Relaxed structures from a DFT study of randomly placed Rh vacancies in RhAl (Pm-3m); 11.8 per 100 lattice sites, or 24% of the Rh sites

They can include metastable forms, forms that only their symmetry keeps from distorting, and reference structures, such as a clean host or a free molecule. Many lattices were held, and may come from another functional. Learned potentials proposed many of the starting structures, and made any amorphous part.

A periodic cell (106 Al and 81 Rh atoms), relaxed in PBEsol with the lattice free:
187
Lattice="-0.0118 -11.7345 5.9075 2.9362 -5.8591 -11.8043 14.7415 2.9496 2.9562" pbc="T T T"
Al 4.359 -7.379 -10.316
Rh 11.786 -5.853 -8.852
Rh 2.939 -5.846 -8.891
Rh 5.901 -8.779 -8.833
Rh 5.853 -5.859 -8.819
Rh 8.824 -5.849 -8.813
Al 4.33 -7.386 -7.409
Al 13.293 -7.358 -7.375
Al 4.347 -4.333 -7.434
Al 13.29 -4.321 -7.381
Al 4.331 -13.118 -7.308
Al 4.293 -10.214 -7.324
Al 7.299 -10.214 -7.324
Al 7.295 -7.313 -7.324
Al 10.324 -7.31 -7.345
Al 7.325 -4.392 -7.334
Al 10.292 -4.354 -7.342
Al 16.17 -4.342 -7.321
Rh 2.91 -14.71 -5.941
Rh 5.865 -14.681 -5.91
Rh 5.898 -11.769 -5.895
Rh 8.801 -11.661 -5.879
Rh 8.829 -8.777 -5.856
Rh 11.842 -8.774 -5.902
Rh 8.798 -5.848 -5.898
Rh 11.787 -5.814 -5.883
Rh 14.686 -5.82 -5.906
Rh 2.931 -3.018 -5.864
Rh 11.812 -2.9 -5.936
Rh 2.926 -8.651 -5.828
Al 7.35 -16.116 -4.453
Al 10.29 -13.151 -4.509
Al 13.232 -13.107 -4.47
Al 4.377 -10.277 -4.547
Al 10.35 -10.324 -4.451
Al 13.313 -10.285 -4.476
Al 1.454 -4.498 -4.504
Al 7.39 -4.367 -4.493
Al 16.252 -4.441 -4.498
Al 10.252 -4.326 -4.466
Al 10.238 -1.499 -4.472
Al 16.248 -1.467 -4.515
Al 4.375 -16.087 -4.415
Al 4.284 -13.217 -4.428
Al 7.436 -13.193 -4.429
Al 7.306 -10.242 -4.413
Al 4.384 -7.26 -4.434
Al 7.315 -7.317 -4.447
Al 10.326 -7.302 -4.418
Al 13.36 -7.318 -4.413
Al 16.226 -7.288 -4.399
Al 13.335 -4.386 -4.399
Al 4.411 -4.35 -4.445
Al 13.318 -1.495 -4.448
Al 16.245 -10.129 -4.32
Rh 5.95 -14.656 -2.956
Rh 14.709 -14.653 -3.031
Rh 11.76 -14.608 -2.966
Rh 5.809 -11.74 -3.002
Rh 5.853 -8.785 -2.953
Rh 8.813 -8.772 -2.951
Rh 11.767 -8.798 -2.966
Rh 5.839 -5.857 -3.02
Rh 8.815 -5.807 -2.962
Rh 5.936 -3.001 -3.013
Rh 11.798 -2.924 -3.003
Rh 8.852 -14.678 -2.948
Rh 2.902 -11.726 -2.923
Rh 11.81 -11.72 -2.944
Rh 2.928 -8.801 -2.944
Rh 14.688 -8.824 -2.924
Rh 11.792 -5.819 -2.941
Rh 8.829 -2.891 -2.895
Al 16.228 -7.339 -1.591
Al 13.326 -1.552 -1.562
Al 4.454 -1.512 -1.563
Al 4.423 -13.305 -1.462
Al 10.208 -13.168 -1.5
Al 13.369 -13.185 -1.491
Al 7.413 -13.138 -1.54
Al 16.125 -13.137 -1.461
Al 4.405 -10.269 -1.468
Al 7.376 -10.301 -1.538
Al 10.24 -10.304 -1.523
Al 13.293 -10.304 -1.496
Al 16.251 -10.311 -1.496
Al 1.534 -7.273 -1.486
Al 4.353 -7.262 -1.521
Al 7.345 -7.315 -1.492
Al 10.303 -7.308 -1.484
Al 13.312 -7.248 -1.521
Al 1.514 -4.407 -1.491
Al 16.138 -4.357 -1.511
Al 1.503 -1.522 -1.525
Al 7.245 -1.438 -1.495
Al 1.463 -10.258 -1.447
Al 4.48 -4.298 -1.418
Al 7.334 -4.339 -1.409
Al 10.351 -4.331 -1.437
Al 13.201 -4.305 -1.419
Al 10.377 -1.459 -1.424
Rh 2.971 -11.779 0.049
Rh 11.731 -11.751 -0.022
Rh 5.895 -11.742 -0.05
Rh 8.785 -11.728 0.04
Rh 14.692 -11.703 0.042
Rh 2.959 -8.782 0.022
Rh 5.885 -8.787 0.023
Rh 8.817 -8.776 0.006
Rh 11.781 -8.809 -0.017
Rh 14.743 -8.756 -0.011
Rh 5.896 -5.871 -0.022
Rh 11.788 -5.853 0.012
Rh 8.831 -5.823 -0.003
Rh 14.737 -5.801 0.017
Rh 2.917 -2.954 -0.009
Rh 14.756 -2.905 0.011
Rh 8.79 -0.054 0.009
Rh 2.963 -0.045 -0.026
Rh 14.734 -0.049 -0.041
Rh 2.992 -5.812 0.056
Rh 8.889 -2.917 0.058
Rh 5.865 -0.017 0.056
Al 16.262 -10.298 1.436
Al 10.35 1.399 1.43
Al 13.218 1.41 1.417
Al 1.514 -13.258 1.535
Al 4.467 -13.236 1.537
Al 7.279 -13.142 1.537
Al 1.474 -10.256 1.499
Al 4.467 -10.326 1.531
Al 7.313 -10.309 1.536
Al 10.3 -10.266 1.491
Al 13.247 -10.247 1.48
Al 1.492 -7.313 1.5
Al 7.334 -7.261 1.533
Al 10.308 -7.337 1.482
Al 13.271 -7.322 1.486
Al 4.454 -7.249 1.548
Al 4.516 -4.375 1.517
Al 7.271 -4.397 1.516
Al 10.368 -4.339 1.505
Al 13.239 -4.33 1.503
Al 4.441 -1.531 1.457
Al 7.311 -1.522 1.481
Al 10.377 -1.468 1.499
Al 13.192 -1.489 1.484
Al 1.396 -4.33 1.565
Rh 14.758 -11.736 2.942
Rh 8.882 -5.849 2.95
Rh 14.693 0.001 2.905
Rh 14.717 2.92 2.944
Rh 11.814 -11.771 2.95
Rh 2.922 -11.712 2.963
Rh 8.857 -11.722 3
Rh 5.901 -8.78 2.955
Rh 8.8 -8.78 2.989
Rh 11.778 -8.807 2.975
Rh 14.745 -8.786 2.968
Rh 2.992 -8.749 2.986
Rh 2.913 -5.814 3.017
Rh 11.808 -5.833 2.967
Rh 14.736 -5.826 2.991
Rh 5.893 -2.92 3.04
Rh 8.828 -2.946 2.979
Rh 14.754 -2.906 2.96
Rh 11.791 -0.028 2.978
Al 1.465 -10.29 4.426
Al 4.485 -10.288 4.433
Al 7.283 -10.264 4.462
Al 10.356 -10.34 4.487
Al 13.226 -10.325 4.455
Al 4.509 -7.339 4.473
Al 7.356 -7.29 4.533
Al 10.287 -7.275 4.475
Al 13.232 -7.266 4.478
Al 7.385 -4.482 4.453
Al 10.318 -4.42 4.477
Al 13.19 -4.374 4.461
Al 13.322 -1.375 4.549
Rh 8.887 -8.832 5.905
Rh 11.792 -8.76 5.878
Rh 14.697 -8.823 5.902
Rh 14.732 -5.858 5.929
Rh 14.677 -2.957 5.868
Al 7.341 -10.225 7.34
Al 13.196 -7.26 7.38

A periodic cell (106 Al and 81 Rh atoms), relaxed in PBEsol with the lattice free:
187
Lattice="-2.9356 11.7731 5.8921 2.9199 -5.9015 11.8062 14.6705 2.9503 -0.018" pbc="T T T"
Al 7.407 1.446 1.415
Al 10.282 1.421 1.392
Al 13.293 4.324 1.358
Al 1.359 1.494 1.483
Al 4.394 1.488 1.451
Al 7.344 4.44 1.483
Al 10.35 4.481 1.512
Rh 2.897 0.008 2.947
Rh 5.877 0.008 2.943
Rh 5.897 2.942 2.908
Rh 11.772 2.922 2.869
Rh -0.08 5.896 2.949
Rh 8.834 5.909 2.931
Rh 2.977 2.927 3.018
Rh 8.845 2.946 2.985
Rh 14.643 2.948 2.981
Rh 5.85 5.881 3.012
Al 1.357 4.285 4.335
Al 13.126 7.371 4.33
Al 1.408 1.549 4.404
Al 7.303 1.495 4.439
Al 4.398 4.391 4.439
Al 7.32 4.36 4.434
Al 10.382 4.422 4.38
Al 13.111 4.367 4.439
Al -1.521 7.309 4.371
Al 1.502 7.298 4.425
Al 10.216 7.446 4.448
Al 10.297 10.229 4.375
Al 1.5 -1.47 4.482
Al 4.351 -1.46 4.457
Al 4.402 1.461 4.465
Al 10.344 1.513 4.457
Al 13.154 1.513 4.478
Al 4.457 7.418 4.515
Al 7.347 7.406 4.472
Al 7.351 10.283 4.541
Rh 11.705 -0.051 5.948
Rh 5.833 0.004 5.895
Rh 8.807 0.018 5.894
Rh 14.66 0.03 5.909
Rh -0.117 2.919 5.9
Rh 8.803 2.909 5.92
Rh 14.763 2.977 5.912
Rh 0.038 5.831 5.857
Rh 8.817 5.827 5.866
Rh 5.885 5.852 5.9
Rh 11.69 5.951 5.873
Rh -0.004 8.81 5.89
Rh 11.729 8.836 5.913
Rh 2.933 8.865 5.911
Rh 11.733 11.711 5.868
Rh -0.016 11.776 5.874
Rh 2.971 11.796 5.884
Al 7.343 10.269 7.216
Al 10.258 13.233 7.23
Al 4.349 1.46 7.317
Al 13.149 1.525 7.308
Al 10.348 4.39 7.311
Al 13.09 4.375 7.331
Al 4.36 4.452 7.284
Al 1.509 7.291 7.314
Al 4.373 7.336 7.295
Al 10.167 7.416 7.297
Al 4.468 10.285 7.322
Al 10.205 10.314 7.308
Al -1.565 10.367 7.303
Al 4.246 -1.468 7.351
Al 1.592 -1.434 7.419
Al 7.382 -1.428 7.414
Al 7.319 1.462 7.37
Al 10.289 1.466 7.38
Al 1.413 4.341 7.378
Al 7.349 4.428 7.394
Al -1.463 7.347 7.383
Al 7.407 7.292 7.397
Al 13.175 7.338 7.398
Al 1.449 10.324 7.363
Al 10.285 -1.484 7.493
Al 1.366 1.57 7.519
Rh 3.004 2.964 8.729
Rh 5.815 -2.917 8.835
Rh 5.808 0.001 8.789
Rh 14.725 0.002 8.823
Rh 14.605 2.921 8.788
Rh 8.8 2.959 8.822
Rh -0.033 5.891 8.84
Rh 5.813 5.869 8.831
Rh 2.932 8.825 8.836
Rh 5.893 8.812 8.824
Rh 8.797 8.844 8.801
Rh -0.016 8.873 8.834
Rh 5.892 11.76 8.793
Rh 8.79 11.767 8.831
Rh 11.716 11.785 8.822
Rh 8.79 -2.974 8.852
Rh 11.768 0.049 8.863
Rh 5.886 2.931 8.857
Rh 11.687 2.98 8.885
Rh 2.867 5.874 8.874
Rh 11.709 8.797 8.856
Al 10.275 -1.472 10.238
Al 4.288 -4.423 10.328
Al 4.316 -1.469 10.253
Al 13.165 -1.505 10.256
Al 16.218 -1.493 10.307
Al 7.366 -1.434 10.271
Al 4.262 1.409 10.259
Al 10.213 1.413 10.294
Al 1.47 1.458 10.313
Al 7.297 1.465 10.329
Al 1.452 4.251 10.303
Al 4.366 4.379 10.344
Al 7.317 4.419 10.314
Al 10.264 4.438 10.298
Al 7.376 7.3 10.26
Al 10.247 7.327 10.273
Al 13.2 7.317 10.273
Al 4.389 7.37 10.32
Al 4.418 10.296 10.313
Al 7.336 10.294 10.309
Al 10.268 10.316 10.321
Al 13.227 10.366 10.346
Al 13.266 1.521 10.371
Al 16.073 1.643 10.361
Al 13.314 4.346 10.361
Al 1.41 7.41 10.358
Rh 14.595 -2.954 11.744
Rh 5.863 -0.021 11.729
Rh 11.699 5.883 11.745
Rh 5.804 -2.967 11.798
Rh 2.898 -2.896 11.79
Rh 8.794 -2.933 11.756
Rh 11.719 -2.914 11.833
Rh 8.779 -0.003 11.84
Rh 11.746 0.014 11.776
Rh 14.703 0.007 11.799
Rh 8.777 2.922 11.752
Rh 11.742 2.942 11.807
Rh 0.011 5.868 11.758
Rh 2.937 5.879 11.804
Rh 5.86 5.885 11.793
Rh 8.788 5.856 11.791
Rh 14.603 5.871 11.809
Rh 5.902 8.847 11.834
Rh 8.805 8.787 11.777
Rh 11.737 8.835 11.79
Rh 2.92 8.864 11.806
Rh 2.997 -0.014 11.858
Al 1.526 1.533 13.131
Al 1.521 4.342 13.198
Al 7.268 4.327 13.229
Al 1.426 7.405 13.245
Al 13.258 10.361 13.236
Al 7.253 -1.431 13.322
Al 4.473 1.406 13.325
Al 7.22 1.436 13.294
Al 10.247 1.453 13.273
Al 13.262 1.46 13.283
Al 16.101 1.503 13.26
Al 4.401 4.374 13.265
Al 10.26 4.394 13.268
Al 13.224 4.37 13.276
Al 13.181 7.343 13.264
Al 4.387 7.357 13.271
Al 7.41 7.383 13.341
Al 10.231 7.379 13.327
Al 10.232 10.243 13.329
Al 4.425 -1.481 13.384
Rh 8.769 2.892 14.728
Rh 11.72 2.924 14.735
Rh 0.032 5.886 14.669
Rh 2.914 5.892 14.745
Rh 5.891 5.874 14.749
Rh 14.663 5.88 14.737
Rh 11.791 8.817 14.735
Rh 2.935 2.933 14.75
Rh 5.843 2.915 14.809
Rh 8.816 5.8 14.773
Rh 11.724 5.853 14.782
Al 4.378 4.421 16.226
Al 4.372 7.359 16.215
Al 7.441 7.364 16.213
Al 10.184 7.392 16.163
Al 1.39 4.446 16.26
Al 7.392 4.395 16.273
Al 13.216 7.365 16.294

A periodic cell (106 Al and 81 Rh atoms), relaxed in PBEsol with the lattice free:
187
Lattice="-0.0076 -5.8878 11.7839 -8.8057 8.8234 5.8935 -11.7661 -8.8484 -2.9466" pbc="T T T"
Al -13.245 -7.347 -1.51
Al -10.363 -7.332 -1.488
Rh -11.806 -8.833 0.011
Rh -14.659 -5.941 -0.009
Rh -8.868 -5.943 -0.04
Rh -8.809 -2.99 0.001
Rh -5.877 -2.91 -0.014
Rh -0.051 0.011 0.027
Al -4.379 -4.471 1.425
Al -1.518 -1.452 1.429
Al -10.226 -1.413 1.399
Al -4.428 -1.428 1.425
Al -13.166 -7.377 1.492
Al -10.354 -7.343 1.519
Al -16.205 -4.508 1.515
Al -13.152 -4.497 1.462
Al -10.289 -4.523 1.48
Al -7.4 -4.493 1.502
Al -7.362 -1.455 1.451
Al -13.25 -1.438 1.531
Rh -14.642 -5.962 2.919
Rh -5.856 -5.898 2.918
Rh -14.672 -3.02 2.943
Rh -11.729 -2.973 2.889
Rh -8.849 -2.963 2.921
Rh -17.639 -2.945 2.947
Rh -5.902 -2.929 2.94
Rh -2.955 -2.92 2.918
Rh -17.681 0.01 2.923
Rh -11.673 0.007 2.916
Rh -2.959 0.024 2.906
Rh -5.855 2.908 2.917
Rh -8.867 -8.857 2.951
Rh -8.758 -0.011 2.971
Rh -5.863 0.024 2.956
Al -13.279 1.372 4.297
Al -13.25 -10.266 4.371
Al -10.358 -10.271 4.375
Al -13.182 -7.383 4.363
Al -10.31 -7.337 4.354
Al -7.428 -7.308 4.38
Al -16.216 -4.503 4.36
Al -7.411 -4.457 4.36
Al -13.104 -4.439 4.404
Al -4.424 -4.403 4.419
Al -19.124 -1.507 4.417
Al -13.224 -1.5 4.382
Al -16.117 -1.44 4.367
Al -4.404 -1.431 4.448
Al -1.492 -1.442 4.422
Al -16.124 1.373 4.371
Al -10.306 1.518 4.375
Al -7.372 1.519 4.399
Al -13.176 4.337 4.422
Al -10.301 4.337 4.409
Al -7.317 4.321 4.431
Al -10.352 -4.362 4.484
Al -10.31 -1.523 4.465
Al -7.299 -1.41 4.496
Al -4.402 1.464 4.485
Rh -11.806 -11.781 5.823
Rh -14.65 -5.899 5.837
Rh -11.788 0.014 5.813
Rh -14.678 -8.848 5.919
Rh -11.784 -8.84 5.891
Rh -8.838 -8.836 5.882
Rh -11.728 -5.921 5.912
Rh -8.849 -5.855 5.928
Rh -5.918 -5.879 5.854
Rh -17.666 -2.983 5.879
Rh -14.71 -2.967 5.852
Rh -8.762 -2.926 5.88
Rh -5.838 -2.932 5.905
Rh -2.921 -2.928 5.878
Rh -17.668 -0.02 5.896
Rh -14.682 -0.027 5.938
Rh -14.673 2.89 5.894
Rh -8.845 2.904 5.868
Rh -8.825 5.819 5.882
Rh -11.76 5.868 5.894
Rh -8.87 0.039 5.96
Al -1.462 -4.469 7.346
Al -13.208 -4.414 7.338
Al -4.373 -1.414 7.336
Al -4.383 1.467 7.303
Al -13.222 -10.381 7.409
Al -10.368 -10.377 7.399
Al -10.295 -7.387 7.389
Al -16.1 -7.333 7.415
Al -13.255 -7.311 7.42
Al -7.31 -7.322 7.405
Al -4.474 -7.333 7.41
Al -16.097 -4.476 7.41
Al -4.475 -4.456 7.403
Al -10.274 -4.289 7.395
Al -19.162 -1.463 7.394
Al -16.186 -1.494 7.352
Al -13.122 -1.465 7.381
Al -10.346 -1.505 7.417
Al -7.329 -1.437 7.367
Al -13.132 1.426 7.395
Al -10.379 1.441 7.446
Al -16.227 1.494 7.411
Al -7.352 1.542 7.401
Al -10.283 4.315 7.383
Al -7.327 4.307 7.352
Al -7.339 -4.395 7.456
Rh -8.837 -11.808 8.817
Rh -8.83 -8.876 8.825
Rh -5.878 -8.865 8.841
Rh -2.974 -5.87 8.846
Rh -17.649 -2.998 8.847
Rh -14.709 -2.919 8.795
Rh -5.832 -2.885 8.824
Rh -5.819 0.063 8.824
Rh -8.83 5.849 8.83
Rh -14.682 -8.867 8.874
Rh -11.787 -8.868 8.867
Rh -17.669 -5.909 8.887
Rh -11.729 -5.887 8.869
Rh -8.79 -5.923 8.872
Rh -11.813 -3 8.87
Rh -2.9 -2.966 8.853
Rh -14.727 0.005 8.876
Rh -8.768 0.033 8.866
Rh -5.84 2.944 8.897
Rh -11.733 2.962 8.882
Al -7.431 -4.357 10.203
Al -10.319 -1.462 10.198
Al -13.209 -10.383 10.344
Al -10.335 -10.355 10.305
Al -7.366 -10.334 10.324
Al -16.147 -7.377 10.306
Al -13.242 -7.332 10.296
Al -7.354 -7.343 10.297
Al -4.429 -7.307 10.31
Al -19.154 -4.475 10.34
Al -1.385 -4.479 10.255
Al -16.081 -4.386 10.348
Al -10.195 -4.424 10.322
Al -4.419 -4.426 10.312
Al -13.229 -1.487 10.339
Al -7.357 -1.488 10.264
Al -13.181 1.39 10.276
Al -10.361 1.384 10.26
Al -7.348 1.493 10.337
Al -10.257 4.355 10.312
Al -7.36 4.379 10.293
Al -10.249 -7.318 10.379
Al -13.335 -4.381 10.357
Al -16.124 -1.546 10.373
Al -4.356 -1.516 10.358
Rh -5.925 -3.022 11.731
Rh -8.824 5.841 11.744
Rh -14.698 -8.895 11.798
Rh -11.752 -8.838 11.773
Rh -14.711 -5.952 11.786
Rh -17.61 -5.907 11.783
Rh -11.821 -5.847 11.788
Rh -17.692 -2.97 11.788
Rh -11.679 -2.948 11.784
Rh -8.813 -2.908 11.798
Rh -14.701 0.01 11.804
Rh -11.765 -0.034 11.85
Rh -8.821 0.028 11.782
Rh -5.854 -0.003 11.804
Rh -11.773 2.912 11.794
Al -10.213 -4.458 13.215
Al -19.219 -4.431 13.241
Al -16.07 -4.413 13.241
Al -4.408 -4.416 13.16
Al -16.114 -1.559 13.197
Al -4.371 -1.552 13.216
Al -16.134 -7.357 13.319
Al -13.246 -4.359 13.287
Al -7.436 -4.391 13.274
Al -13.222 -1.604 13.261
Al -10.309 -1.523 13.316
Al -7.363 -1.507 13.286
Al -10.278 1.487 13.263
Al -7.375 1.483 13.283
Rh -8.83 -0.017 14.73
Rh -14.701 -2.964 14.785
Rh -11.748 -0.01 14.792
Rh -5.887 -0.029 14.755
Al -10.295 1.538 16.216
Al -7.403 1.517 16.164
